Relaxed structures from a DFT study of these cases:
- (benzene)(1,3-cyclohexadiene)ruthenium adsorbed on methylated amorphous SiO2 (a model of SiOCH), with 2.8 Si-CH3 and 1.4 OH per nm²
- the reaction Ru(C6H6)(chd) → Ru(C6H6)* + chd (with further changes of bonds; Ru(C6H6)(chd) = (benzene)(1,3-cyclohexadiene)ruthenium) on methylated amorphous SiO2 (a model of SiOCH), with 2.8 Si-CH3 and 1.4 OH per nm²
- the reaction O-H* + Ru(C6H6)(chd) → O-Ru(chd)(C6H6·H)* (Ru(C6H6)(chd) = (benzene)(1,3-cyclohexadiene)ruthenium) on methylated amorphous SiO2 (a model of SiOCH), with 2.8 Si-CH3 and 1.4 OH per nm²
- the reaction O-H* + Ru(C6H6)(chd) → O-Ru(C6H6)(chd·H)* (Ru(C6H6)(chd) = (benzene)(1,3-cyclohexadiene)ruthenium) on methylated amorphous SiO2 (a model of SiOCH), with 2.8 Si-CH3 and 1.4 OH per nm²

They can include metastable forms and reference structures, such as a clean host or a free molecule. Learned potentials proposed many of the starting structures, and made any amorphous part.

A slab (C16H34O56RuSi29), relaxed in r2SCAN+rVV10 with the first 34 atoms held:
136
Lattice="12.0481 0 0 -0.1842 12.0409 0 0 0 32.5" pbc="T T F"
H 6.495 8.504 6
H 1.397 2.37 6.221
H 5.891 4.253 6.189
H 11.44 11.547 6.236
O 0.269 11.59 6.618
O 0.771 2.226 6.933
O 8.161 3.645 7.092
H 10.634 4.226 7.212
Si 6.606 3.958 7.436
Si 6.571 8.685 7.449
Si 0.771 0.764 7.654
O 7.192 10.182 7.744
H 2.94 4.14 7.884
Si 9.444 3.98 8.027
O 5.941 2.668 8.148
O 7.549 7.546 8.092
O 5.076 8.57 8.086
O 2.237 0.405 8.21
O 6.488 5.182 8.481
O 9.145 0.083 8.704
O 11.695 0.874 8.784
O 9.067 5.368 8.81
O 3.884 10.753 8.875
O 9.703 2.679 8.951
Si 7.654 6.183 8.968
Si 7.948 10.878 9
Si 3.326 0.06 9.346
Si 10.2 1.178 9.301
Si 4.285 9.267 9.312
O 8.806 9.659 9.647
O 2.968 8.441 9.835
O 6.863 11.426 10.101
O 5.329 9.28 10.562
O 2.308 11.819 10.685
Si 3.006 4.295 9.331
O 2.996 5.891 9.464
O 4.473 1.165 9.664
Si 5.363 2.519 9.667
O 4.376 3.747 9.988
O 1.796 3.592 10.153
O 7.312 6.468 10.517
Si 2.849 7.021 10.577
O 6.539 2.649 10.795
O 10.322 1.085 10.905
Si 9.204 9.493 11.216
O 1.41 6.793 11.295
O 10.676 10.049 11.503
O 11.731 3.245 11.559
O 4.144 7.021 11.57
Si 1.302 3.306 11.673
O 9.021 7.979 11.723
Si 7.088 11.472 11.713
Si 10.466 2.321 11.942
O 9.043 3.153 11.885
Si 4.971 8.392 11.911
O 7.914 0.859 12.045
Si 7.569 2.425 12.029
Si 7.68 7.097 11.952
Si 2.017 0.291 12.137
O 8.18 10.366 12.099
O 1.981 1.925 12.22
O 0.326 11.834 12.355
O 6.411 7.967 12.517
O 1.691 4.569 12.645
O 5.861 11.258 12.741
Si 1.16 6.113 12.754
Si 11.437 10.615 12.81
O 3.966 9.229 12.855
O 8.009 5.97 13.035
O 0.273 9.353 13.299
O 2.756 11.603 13.253
O 10.759 1.8 13.43
O 11.7 6.12 13.359
O 7.033 2.776 13.518
H 9.207 3.886 13.741
O 1.932 7.16 13.746
Si 3.362 10.262 13.949
O 10.438 11.245 13.942
Si 1.138 8.469 14.347
Si 5.96 11.254 14.406
Si 10.276 0.708 14.528
O 9.158 4.274 14.625
Si 8.5 5.77 14.576
O 8.703 0.993 14.747
H 8.282 10.396 14.696
H 7.056 9.138 14.775
O 6.162 0.743 14.909
Si 7.33 1.869 14.88
Si 11.303 6.468 14.938
O 2.274 9.483 14.881
O 4.546 10.67 14.942
O 9.714 6.802 14.963
C 7.287 10.165 15.063
H 6.219 5.494 15.42
O 0.065 7.844 15.388
H 1.124 2.212 15.64
H 1.497 11.841 15.572
C 7.101 6.057 15.73
H 6.841 7.117 15.724
H 11.396 4.162 15.8
H 2.86 2.172 15.887
O 10.956 0.968 15.952
H 0.878 5.024 16.044
C 11.837 5.121 16.069
H 7.287 10.223 16.155
H 11.765 0.559 16.313
C 1.901 1.877 16.331
C 1.887 0.359 16.482
C 7.225 2.761 16.478
H 6.339 3.394 16.526
H 8.107 3.358 16.688
H 7.35 5.782 16.755
H 10.824 10.199 16.782
H 11.556 5.354 17.099
H 3.305 10.968 17.101
H 7.121 1.998 17.255
C 2.708 11.839 17.341
C 1.718 2.516 17.708
H 0.542 8.704 17.658
H 0.688 2.863 17.827
H 2.361 3.401 17.825
C 11.211 10.361 17.782
H 10.146 0.064 18.165
C 0.168 9.507 18.278
Ru 0.88 11.647 18.375
C 2.994 0.47 18.592
C 10.718 11.445 18.565
C 2.017 1.501 18.792
H 3.655 0.114 19.375
C 0.75 9.779 19.541
H 1.923 1.877 19.809
C 11.263 11.666 19.849
H 1.568 9.168 19.903
C 0.248 10.837 20.344
H 11.112 0.472 20.435
H 0.698 11.048 21.305

A slab (C16H34O56RuSi29), relaxed in r2SCAN+rVV10 with the first 34 atoms held:
136
Lattice="12.0481 0 0 -0.1842 12.0409 0 0 0 32.5" pbc="T T F"
H 6.495 8.504 6
H 1.397 2.37 6.221
H 5.891 4.253 6.189
H 11.44 11.547 6.236
O 0.269 11.59 6.618
O 0.771 2.226 6.933
O 8.161 3.645 7.092
H 10.634 4.226 7.212
Si 6.606 3.958 7.436
Si 6.571 8.685 7.449
Si 0.771 0.764 7.654
O 7.192 10.182 7.744
H 2.94 4.14 7.884
Si 9.444 3.98 8.027
O 5.941 2.668 8.148
O 7.549 7.546 8.092
O 5.076 8.57 8.086
O 2.237 0.405 8.21
O 6.488 5.182 8.481
O 9.145 0.083 8.704
O 11.695 0.874 8.784
O 9.067 5.368 8.81
O 3.884 10.753 8.875
O 9.703 2.679 8.951
Si 7.654 6.183 8.968
Si 7.948 10.878 9
Si 3.326 0.06 9.346
Si 10.2 1.178 9.301
Si 4.285 9.267 9.312
O 8.806 9.659 9.647
O 2.968 8.441 9.835
O 6.863 11.426 10.101
O 5.329 9.28 10.562
O 2.308 11.819 10.685
Si 3.008 4.299 9.334
O 3.005 5.894 9.477
O 4.476 1.164 9.666
Si 5.368 2.519 9.673
O 4.378 3.745 9.989
O 1.795 3.603 10.16
O 7.298 6.473 10.513
Si 2.851 7.026 10.588
O 6.536 2.653 10.819
O 10.326 1.08 10.904
Si 9.21 9.474 11.207
O 1.419 6.8 11.315
O 10.705 9.99 11.44
O 11.73 3.246 11.57
O 4.14 7.037 11.587
Si 1.301 3.317 11.68
O 9.009 7.967 11.726
Si 7.102 11.466 11.713
O 9.058 3.142 11.9
Si 4.963 8.412 11.921
O 7.922 0.856 12.037
Si 10.48 2.305 11.951
Si 7.58 2.42 12.044
Si 7.657 7.099 11.951
Si 2.004 0.298 12.127
O 8.21 10.373 12.094
O 1.976 1.929 12.215
O 0.313 11.831 12.306
O 6.405 7.988 12.521
O 1.686 4.574 12.657
Si 11.477 10.562 12.733
Si 1.165 6.121 12.774
O 5.882 11.251 12.75
O 3.962 9.259 12.864
O 7.952 5.959 13.031
O 0.367 9.336 13.196
O 2.728 11.628 13.266
O 10.793 1.754 13.428
O 11.696 6.151 13.351
O 7.089 2.751 13.558
H 9.24 3.929 13.67
O 1.944 7.151 13.781
O 10.447 11.145 13.862
Si 3.35 10.29 13.959
Si 1.153 8.482 14.331
Si 5.972 11.239 14.417
Si 10.323 0.601 14.461
H 3.712 1.683 14.58
O 9.231 4.31 14.56
Si 8.501 5.772 14.555
O 8.763 0.887 14.715
H 8.255 10.287 14.703
H 6.979 9.08 14.795
O 6.232 0.725 14.929
Si 7.427 1.817 14.898
Si 11.265 6.54 14.914
O 9.672 6.863 14.902
O 2.262 9.513 14.891
O 4.528 10.725 14.945
C 7.252 10.099 15.076
O 0.016 7.929 15.337
C 3.296 2.255 15.398
H 4.95 3.639 15.479
H 6.28 5.349 15.491
H 1.559 0.993 15.612
O 11.147 0.771 15.846
H 11.402 4.255 15.816
C 7.133 5.97 15.764
H 6.801 7.01 15.774
C 4.015 3.344 15.938
C 2.077 1.864 15.988
H 0.834 5.181 16.09
C 11.791 5.235 16.085
H 7.257 10.16 16.167
H 11.23 12.014 16.306
C 7.519 2.656 16.525
H 8.381 3.313 16.596
H 6.611 3.19 16.798
H 7.444 5.711 16.777
C 3.485 4.083 17.025
C 1.543 2.567 17.1
H 11.474 5.473 17.103
H 3.365 11.16 17.227
H 7.644 1.848 17.253
H 5.816 0.176 17.403
H 4.037 4.918 17.44
H 0.603 2.266 17.539
Ru 3.578 1.915 17.617
C 2.269 3.672 17.619
C 5.018 0.414 18.095
C 3.539 11.846 18.053
H 1.899 4.191 18.494
C 5.121 1.486 19.026
H 6.011 2.103 19.098
H 1.771 11.281 19.114
C 2.82 11.494 19.34
C 3.908 1.749 19.741
H 3.236 10.567 19.758
C 3.116 0.606 20.344
H 3.884 2.673 20.315
H 2.124 0.971 20.624
H 3.592 0.272 21.276

A slab (C16H34O56RuSi29), relaxed in r2SCAN+rVV10 with the first 34 atoms held:
136
Lattice="12.0481 0 0 -0.1842 12.0409 0 0 0 32.5" pbc="T T F"
H 6.495 8.504 6
H 1.397 2.37 6.221
H 5.891 4.253 6.189
H 11.44 11.547 6.236
O 0.269 11.59 6.618
O 0.771 2.226 6.933
O 8.161 3.645 7.092
H 10.634 4.226 7.212
Si 6.606 3.958 7.436
Si 6.571 8.685 7.449
Si 0.771 0.764 7.654
O 7.192 10.182 7.744
H 2.94 4.14 7.884
Si 9.444 3.98 8.027
O 5.941 2.668 8.148
O 7.549 7.546 8.092
O 5.076 8.57 8.086
O 2.237 0.405 8.21
O 6.488 5.182 8.481
O 9.145 0.083 8.704
O 11.695 0.874 8.784
O 9.067 5.368 8.81
O 3.884 10.753 8.875
O 9.703 2.679 8.951
Si 7.654 6.183 8.968
Si 7.948 10.878 9
Si 3.326 0.06 9.346
Si 10.2 1.178 9.301
Si 4.285 9.267 9.312
O 8.806 9.659 9.647
O 2.968 8.441 9.835
O 6.863 11.426 10.101
O 5.329 9.28 10.562
O 2.308 11.819 10.685
Si 3.013 4.297 9.332
O 3.005 5.892 9.469
O 4.473 1.165 9.664
Si 5.367 2.517 9.67
O 4.382 3.746 9.989
O 1.802 3.595 10.155
O 7.304 6.469 10.513
Si 2.847 7.023 10.581
O 6.54 2.637 10.804
O 10.322 1.084 10.904
Si 9.199 9.486 11.216
O 1.407 6.79 11.294
O 11.729 3.248 11.548
O 10.67 10.046 11.493
O 4.136 7.03 11.581
Si 1.299 3.312 11.671
O 9.018 7.971 11.721
Si 7.088 11.468 11.714
Si 10.47 2.319 11.941
O 9.045 3.147 11.889
Si 4.969 8.399 11.916
Si 7.574 2.416 12.037
Si 7.673 7.093 11.95
Si 2.007 0.295 12.131
O 7.923 0.85 12.054
O 8.172 10.354 12.1
O 1.975 1.93 12.224
O 0.317 11.839 12.334
O 6.409 7.967 12.518
O 1.68 4.571 12.65
O 5.858 11.264 12.741
Si 1.15 6.118 12.756
Si 11.438 10.613 12.794
O 3.975 9.247 12.862
O 7.992 5.956 13.025
O 0.286 9.357 13.268
O 2.741 11.619 13.259
O 10.777 1.801 13.428
O 11.688 6.127 13.354
O 7.048 2.762 13.532
H 9.218 3.893 13.736
O 1.924 7.163 13.748
O 10.442 11.243 13.927
Si 3.353 10.275 13.951
Si 1.129 8.476 14.338
Si 5.962 11.244 14.405
Si 10.306 0.703 14.528
O 9.163 4.28 14.62
Si 8.486 5.768 14.568
H 7.056 9.114 14.722
H 8.274 10.382 14.724
O 8.742 0.998 14.781
O 6.201 0.728 14.923
Si 7.36 1.864 14.897
Si 11.277 6.498 14.927
O 9.686 6.82 14.938
O 2.262 9.494 14.868
O 4.527 10.709 14.948
C 7.27 10.131 15.054
H 3.306 1.016 15.274
H 6.221 5.432 15.43
O 0.038 7.871 15.366
H 1.244 2.397 15.633
C 7.082 6.036 15.719
H 6.782 7.086 15.685
H 11.371 4.204 15.822
O 11.023 0.945 15.943
H 0.846 5.087 16.07
C 11.805 5.169 16.08
H 7.242 10.148 16.147
H 11.924 0.69 16.196
C 3.087 1.426 16.25
C 1.911 2.187 16.462
C 7.236 2.755 16.494
H 6.304 3.317 16.568
H 0.284 10.485 16.576
H 8.077 3.415 16.68
H 7.342 5.801 16.752
H 11.508 5.424 17.101
H 4.807 0.512 17.171
H 2.673 9.997 17.236
C 3.953 1.154 17.333
H 7.216 1.99 17.275
C 0.684 10.733 17.554
C 1.641 2.734 17.742
H 0.74 3.308 17.909
Ru 1.921 0.512 17.966
C 2.009 10.409 17.989
H 11.011 11.906 18.259
C -0.057 11.509 18.492
C 3.684 1.672 18.622
C 2.513 2.455 18.816
C 2.241 9.896 19.396
H 4.34 1.451 19.453
H 1.956 8.837 19.454
H 3.311 9.936 19.615
C 0.666 11.812 19.688
H 2.269 2.812 19.808
H 0.399 0.518 20.339
C 1.45 10.734 20.407
H 0.766 10.105 20.992
H 2.123 11.204 21.128

A slab (C16H34O56RuSi29), relaxed in r2SCAN+rVV10 with the first 34 atoms held:
136
Lattice="12.0481 0 0 -0.1842 12.0409 0 0 0 32.5" pbc="T T F"
H 6.495 8.504 6
H 1.397 2.37 6.221
H 5.891 4.253 6.189
H 11.44 11.547 6.236
O 0.269 11.59 6.618
O 0.771 2.226 6.933
O 8.161 3.645 7.092
H 10.634 4.226 7.212
Si 6.606 3.958 7.436
Si 6.571 8.685 7.449
Si 0.771 0.764 7.654
O 7.192 10.182 7.744
H 2.94 4.14 7.884
Si 9.444 3.98 8.027
O 5.941 2.668 8.148
O 7.549 7.546 8.092
O 5.076 8.57 8.086
O 2.237 0.405 8.21
O 6.488 5.182 8.481
O 9.145 0.083 8.704
O 11.695 0.874 8.784
O 9.067 5.368 8.81
O 3.884 10.753 8.875
O 9.703 2.679 8.951
Si 7.654 6.183 8.968
Si 7.948 10.878 9
Si 3.326 0.06 9.346
Si 10.2 1.178 9.301
Si 4.285 9.267 9.312
O 8.806 9.659 9.647
O 2.968 8.441 9.835
O 6.863 11.426 10.101
O 5.329 9.28 10.562
O 2.308 11.819 10.685
Si 3.014 4.3 9.333
O 3.008 5.894 9.474
O 4.473 1.165 9.664
Si 5.368 2.516 9.67
O 4.383 3.746 9.99
O 1.803 3.602 10.16
O 7.299 6.474 10.51
Si 2.851 7.025 10.587
O 6.542 2.637 10.806
O 10.327 1.082 10.904
Si 9.21 9.481 11.209
O 1.416 6.788 11.309
O 10.694 10.02 11.46
O 11.734 3.249 11.559
O 4.139 7.035 11.586
Si 1.304 3.314 11.677
O 9.02 7.97 11.718
Si 7.098 11.464 11.714
Si 10.476 2.316 11.941
O 9.052 3.145 11.888
Si 7.671 7.097 11.946
Si 4.969 8.406 11.921
Si 7.58 2.415 12.036
Si 2.016 0.295 12.135
O 7.927 0.849 12.054
O 8.195 10.361 12.095
O 1.98 1.93 12.224
O 0.325 11.833 12.333
O 6.411 7.975 12.518
O 1.689 4.568 12.663
O 5.873 11.251 12.745
Si 1.164 6.119 12.773
Si 11.451 10.592 12.765
O 3.97 9.251 12.868
O 7.993 5.954 13.012
O 0.304 9.346 13.253
O 2.747 11.624 13.267
O 10.78 1.784 13.425
O 11.704 6.124 13.375
O 7.064 2.759 13.536
H 9.228 3.904 13.717
O 1.938 7.164 13.765
O 10.422 11.212 13.872
Si 3.356 10.282 13.964
Si 1.139 8.482 14.346
Si 5.972 11.235 14.411
Si 10.304 0.661 14.495
O 9.191 4.295 14.601
Si 8.497 5.776 14.553
H 8.28 10.351 14.712
O 8.755 0.977 14.789
H 7.045 9.101 14.751
O 6.217 0.724 14.919
Si 7.379 1.854 14.898
Si 11.275 6.514 14.939
O 9.685 6.843 14.919
O 2.26 9.509 14.886
O 4.538 10.705 14.953
C 7.277 10.121 15.061
H 4.098 2.351 15.325
H 1.755 3.171 15.317
H 6.261 5.359 15.405
O 0.042 7.886 15.371
H 6.725 7.046 15.626
C 7.083 6.016 15.692
H 11.369 4.221 15.794
O 11.058 0.825 15.911
H 12.002 0.665 15.991
C 3.433 2.077 16.134
C 2.102 2.542 16.128
C 11.755 5.188 16.116
H 0.793 5.129 16.21
H 7.265 10.156 16.153
C 7.26 2.751 16.488
H 6.294 3.248 16.596
H 8.061 3.468 16.638
H 7.334 5.819 16.735
H 4.633 5.251 16.944
H 11.357 5.403 17.111
H 4.937 0.903 17.177
C 3.92 1.264 17.195
C 1.262 2.27 17.243
H 7.32 1.998 17.279
H 0.26 2.672 17.282
H 2.363 5.884 17.821
C 4.36 4.895 17.934
Ru 3.087 3.137 18.072
C 3.047 0.923 18.252
C 1.718 1.406 18.277
C 3.041 5.243 18.373
H 6.392 4.477 18.507
C 5.486 4.892 18.953
H 3.414 0.329 19.079
H 1.074 1.182 19.118
H 5.727 5.927 19.232
C 2.644 4.581 19.569
H 1.639 4.676 19.966
C 3.624 3.673 20.087
C 5.079 4.078 20.186
H 5.689 3.174 20.264
H 3.283 3.004 20.876
H 5.252 4.646 21.11

A slab (C16H34O56RuSi29), relaxed in r2SCAN+rVV10 with the first 34 atoms held:
136
Lattice="12.0481 0 0 -0.1842 12.0409 0 0 0 32.5" pbc="T T F"
H 6.495 8.504 6
H 1.397 2.37 6.221
H 5.891 4.253 6.189
H 11.44 11.547 6.236
O 0.269 11.59 6.618
O 0.771 2.226 6.933
O 8.161 3.645 7.092
H 10.634 4.226 7.212
Si 6.606 3.958 7.436
Si 6.571 8.685 7.449
Si 0.771 0.764 7.654
O 7.192 10.182 7.744
H 2.94 4.14 7.884
Si 9.444 3.98 8.027
O 5.941 2.668 8.148
O 7.549 7.546 8.092
O 5.076 8.57 8.086
O 2.237 0.405 8.21
O 6.488 5.182 8.481
O 9.145 0.083 8.704
O 11.695 0.874 8.784
O 9.067 5.368 8.81
O 3.884 10.753 8.875
O 9.703 2.679 8.951
Si 7.654 6.183 8.968
Si 7.948 10.878 9
Si 3.326 0.06 9.346
Si 10.2 1.178 9.301
Si 4.285 9.267 9.312
O 8.806 9.659 9.647
O 2.968 8.441 9.835
O 6.863 11.426 10.101
O 5.329 9.28 10.562
O 2.308 11.819 10.685
Si 3.013 4.297 9.332
O 3.01 5.892 9.469
O 4.474 1.164 9.665
Si 5.368 2.516 9.67
O 4.381 3.744 9.99
O 1.8 3.597 10.155
O 7.303 6.471 10.513
Si 2.85 7.023 10.581
O 6.541 2.639 10.805
O 10.324 1.082 10.904
Si 9.201 9.484 11.214
O 1.409 6.79 11.292
O 10.676 10.04 11.48
O 11.729 3.244 11.555
O 4.137 7.032 11.583
Si 1.3 3.313 11.672
O 9.018 7.971 11.721
Si 7.091 11.467 11.714
Si 10.473 2.313 11.946
O 9.049 3.144 11.896
Si 7.671 7.096 11.949
Si 4.969 8.401 11.917
O 7.927 0.85 12.048
Si 7.576 2.414 12.038
Si 2.01 0.296 12.131
O 8.178 10.355 12.099
O 1.978 1.93 12.224
O 0.32 11.837 12.332
O 6.409 7.972 12.518
O 1.68 4.571 12.65
O 5.866 11.267 12.75
Si 1.152 6.118 12.754
Si 11.445 10.604 12.782
O 3.974 9.253 12.86
O 7.986 5.957 13.024
O 0.298 9.349 13.248
O 11.687 6.135 13.345
O 2.745 11.625 13.262
O 10.782 1.786 13.43
O 7.05 2.754 13.535
H 9.217 3.901 13.716
O 1.928 7.159 13.747
O 10.443 11.223 13.914
Si 3.355 10.28 13.952
Si 1.133 8.476 14.33
Si 5.967 11.242 14.415
Si 10.306 0.679 14.521
O 9.172 4.283 14.603
Si 8.489 5.769 14.563
H 7.043 9.108 14.744
H 8.275 10.362 14.716
O 8.743 0.978 14.769
O 6.205 0.726 14.94
Si 7.37 1.856 14.898
Si 11.278 6.504 14.92
O 9.686 6.824 14.932
O 2.262 9.495 14.863
O 4.531 10.705 14.95
C 7.272 10.126 15.061
H 3.55 1.122 15.251
H 1.26 2.145 15.361
H 6.231 5.418 15.438
O 0.036 7.879 15.357
C 7.09 6.026 15.723
H 6.784 7.074 15.691
H 11.373 4.207 15.779
O 11.023 0.898 15.94
H 0.847 5.078 16.051
C 11.806 5.166 16.06
H 11.917 0.598 16.168
C 3.169 1.514 16.184
C 1.878 2.087 16.25
H 7.258 10.156 16.154
C 7.29 2.753 16.495
H 6.365 3.321 16.596
H 8.14 3.409 16.65
H 0.201 10.488 16.662
H 7.357 5.792 16.754
H 11.508 5.399 17.085
H 2.642 9.867 17.178
H 4.953 1.008 17.298
C 3.979 1.476 17.344
H 7.295 1.991 17.279
C 1.373 2.542 17.49
H 0.351 2.891 17.554
C 0.679 10.762 17.598
Ru 2.057 0.482 17.855
C 2.023 10.392 17.892
H 11.166 12.034 18.341
C 3.496 2.005 18.568
C 0.07 11.579 18.606
C 2.192 2.536 18.655
C 2.501 10.909 19.136
H 3.574 10.824 19.302
H 4.106 1.934 19.46
H 1.807 2.899 19.599
C 0.205 11.206 20.069
H 11.57 10.379 20.304
C 1.655 10.827 20.389
H 0.068 0.011 20.682
H 1.714 9.816 20.812
H 2.071 11.498 21.144

A slab (C16H34O56RuSi29), relaxed in r2SCAN+rVV10 with the first 34 atoms held:
136
Lattice="12.0481 0 0 -0.1842 12.0409 0 0 0 32.5" pbc="T T F"
H 6.495 8.504 6
H 1.397 2.37 6.221
H 5.891 4.253 6.189
H 11.44 11.547 6.236
O 0.269 11.59 6.618
O 0.771 2.226 6.933
O 8.161 3.645 7.092
H 10.634 4.226 7.212
Si 6.606 3.958 7.436
Si 6.571 8.685 7.449
Si 0.771 0.764 7.654
O 7.192 10.182 7.744
H 2.94 4.14 7.884
Si 9.444 3.98 8.027
O 5.941 2.668 8.148
O 7.549 7.546 8.092
O 5.076 8.57 8.086
O 2.237 0.405 8.21
O 6.488 5.182 8.481
O 9.145 0.083 8.704
O 11.695 0.874 8.784
O 9.067 5.368 8.81
O 3.884 10.753 8.875
O 9.703 2.679 8.951
Si 7.654 6.183 8.968
Si 7.948 10.878 9
Si 3.326 0.06 9.346
Si 10.2 1.178 9.301
Si 4.285 9.267 9.312
O 8.806 9.659 9.647
O 2.968 8.441 9.835
O 6.863 11.426 10.101
O 5.329 9.28 10.562
O 2.308 11.819 10.685
Si 3.021 4.301 9.332
O 3.017 5.896 9.471
O 4.474 1.164 9.663
Si 5.371 2.513 9.673
O 4.388 3.745 9.991
O 1.806 3.609 10.157
O 7.295 6.47 10.51
Si 2.853 7.025 10.584
O 6.538 2.625 10.819
O 10.33 1.087 10.904
Si 9.206 9.473 11.208
O 1.415 6.789 11.302
O 11.728 3.263 11.542
O 10.693 10.006 11.455
O 4.138 7.035 11.587
Si 1.299 3.319 11.668
O 9.016 7.96 11.717
Si 7.098 11.463 11.716
Si 10.475 2.328 11.934
O 9.048 3.15 11.881
Si 7.665 7.093 11.946
Si 4.968 8.406 11.92
Si 7.585 2.407 12.045
Si 2.005 0.293 12.131
O 7.941 0.842 12.061
O 8.184 10.347 12.092
O 1.964 1.929 12.211
O 0.315 11.831 12.329
O 6.409 7.974 12.519
O 1.678 4.571 12.662
Si 1.156 6.123 12.766
Si 11.439 10.591 12.762
O 5.873 11.266 12.751
O 3.974 9.25 12.871
O 7.97 5.948 13.018
O 0.297 9.351 13.262
O 2.739 11.617 13.255
O 10.79 1.811 13.422
O 11.693 6.138 13.358
O 7.094 2.747 13.554
H 9.224 3.908 13.735
O 1.93 7.165 13.763
O 10.378 11.211 13.834
Si 3.356 10.285 13.959
Si 1.134 8.485 14.347
Si 5.974 11.242 14.418
Si 10.349 0.661 14.482
O 9.197 4.313 14.613
Si 8.486 5.786 14.556
H 7.055 9.098 14.71
H 8.278 10.36 14.723
O 8.811 0.996 14.831
H 1.4 2.214 14.847
Si 7.414 1.847 14.919
Si 11.258 6.52 14.921
O 9.67 6.864 14.899
O 2.263 9.506 14.885
O 6.255 0.718 14.95
O 4.533 10.718 14.951
C 7.272 10.111 15.053
H 6.24 5.403 15.44
O 0.037 7.879 15.37
C 2.131 2.117 15.642
H 11.579 4.191 15.63
H 2.626 4.23 15.679
C 7.088 6.03 15.722
H 6.764 7.072 15.686
O 11.299 0.657 15.78
H 1.781 -0.001 15.934
C 2.818 3.257 16.115
C 11.708 5.171 16.089
H 7.247 10.117 16.145
C 2.366 0.856 16.239
H 11.67 1.439 16.207
H 0.692 5.266 16.428
C 7.333 2.758 16.507
H 6.431 3.363 16.579
H 8.205 3.384 16.674
H 7.365 5.803 16.752
H 11.069 5.207 16.974
C 3.754 3.123 17.168
C 3.353 0.708 17.254
H 7.287 2.002 17.296
H 4.241 4.003 17.572
C 4.042 1.842 17.716
H 3.351 11.777 17.692
Ru 1.86 2.235 17.882
H 11.058 2.681 17.871
H 11.869 0.328 18.345
H 4.746 1.752 18.534
C 11.888 2.466 18.539
H 0.49 4.549 18.832
C 0.281 1.148 18.891
C 0.645 3.508 19.087
C 1.734 3.037 19.884
H 2.48 3.781 20.157
C 0.651 0.828 20.325
H 0.994 11.912 20.349
H 11.787 0.69 20.92
C 1.525 1.942 20.91
H 2.499 1.549 21.213
H 1.071 2.364 21.816

A slab (C4H20O56Si29), relaxed in r2SCAN+rVV10 with the first 34 atoms held:
109
Lattice="12.0481 0 0 -0.1842 12.0409 0 0 0 32.5" pbc="T T F"
H 6.495 8.504 6
H 1.397 2.37 6.221
H 5.891 4.253 6.189
H 11.44 11.547 6.236
O 0.269 11.59 6.618
O 0.771 2.226 6.933
O 8.161 3.645 7.092
H 10.634 4.226 7.212
Si 6.606 3.958 7.436
Si 6.571 8.685 7.449
Si 0.771 0.764 7.654
O 7.192 10.182 7.744
H 2.94 4.14 7.884
Si 9.444 3.98 8.027
O 5.941 2.668 8.148
O 7.549 7.546 8.092
O 5.076 8.57 8.086
O 2.237 0.405 8.21
O 6.488 5.182 8.481
O 9.145 0.083 8.704
O 11.695 0.874 8.784
O 9.067 5.368 8.81
O 3.884 10.753 8.875
O 9.703 2.679 8.951
Si 7.654 6.183 8.968
Si 7.948 10.878 9
Si 3.326 0.06 9.346
Si 10.2 1.178 9.301
Si 4.285 9.267 9.312
O 8.806 9.659 9.647
O 2.968 8.441 9.835
O 6.863 11.426 10.101
O 5.329 9.28 10.562
O 2.308 11.819 10.685
Si 3.012 4.297 9.331
O 3.007 5.891 9.471
O 4.473 1.164 9.663
Si 5.367 2.516 9.67
O 4.381 3.745 9.99
O 1.799 3.595 10.151
O 7.307 6.466 10.516
Si 2.849 7.024 10.582
O 6.539 2.633 10.807
O 10.325 1.084 10.904
Si 9.203 9.482 11.212
O 1.409 6.795 11.295
O 10.683 10.028 11.473
O 11.729 3.253 11.553
O 4.137 7.032 11.582
Si 1.3 3.314 11.669
O 9.019 7.97 11.721
Si 7.093 11.467 11.715
Si 10.469 2.323 11.936
O 9.045 3.151 11.88
Si 4.968 8.402 11.918
Si 7.577 2.414 12.037
Si 7.673 7.094 11.953
Si 2.009 0.294 12.132
O 7.929 0.849 12.059
O 8.184 10.358 12.097
O 1.97 1.928 12.217
O 0.319 11.83 12.335
O 6.409 7.969 12.518
O 1.691 4.573 12.643
O 5.865 11.261 12.745
Si 1.161 6.12 12.757
Si 11.442 10.597 12.777
O 3.972 9.248 12.866
O 7.998 5.966 13.036
O 0.284 9.346 13.274
O 2.737 11.619 13.265
O 10.765 1.795 13.421
O 11.702 6.122 13.362
O 7.065 2.762 13.535
H 9.212 3.894 13.73
O 1.937 7.167 13.747
O 10.422 11.225 13.892
Si 3.354 10.279 13.957
Si 1.137 8.474 14.345
Si 5.963 11.249 14.412
Si 10.304 0.681 14.503
O 9.167 4.277 14.617
Si 8.502 5.77 14.575
H 8.272 10.363 14.698
O 8.761 1.003 14.818
H 7.035 9.115 14.755
O 6.211 0.734 14.924
Si 7.369 1.866 14.904
Si 11.302 6.479 14.941
O 2.257 9.506 14.881
O 4.53 10.71 14.949
O 9.711 6.806 14.955
C 7.272 10.136 15.058
H 6.226 5.479 15.433
O 0.059 7.857 15.379
C 7.106 6.049 15.734
H 6.84 7.108 15.727
H 11.393 4.178 15.807
O 11.109 0.863 15.895
H 11.945 0.409 16.009
H 0.876 5.042 16.047
C 11.836 5.136 16.075
H 7.271 10.18 16.15
C 7.249 2.767 16.495
H 6.355 3.388 16.542
H 8.124 3.379 16.697
H 7.363 5.781 16.759
H 11.556 5.373 17.104
H 7.165 2.009 17.277
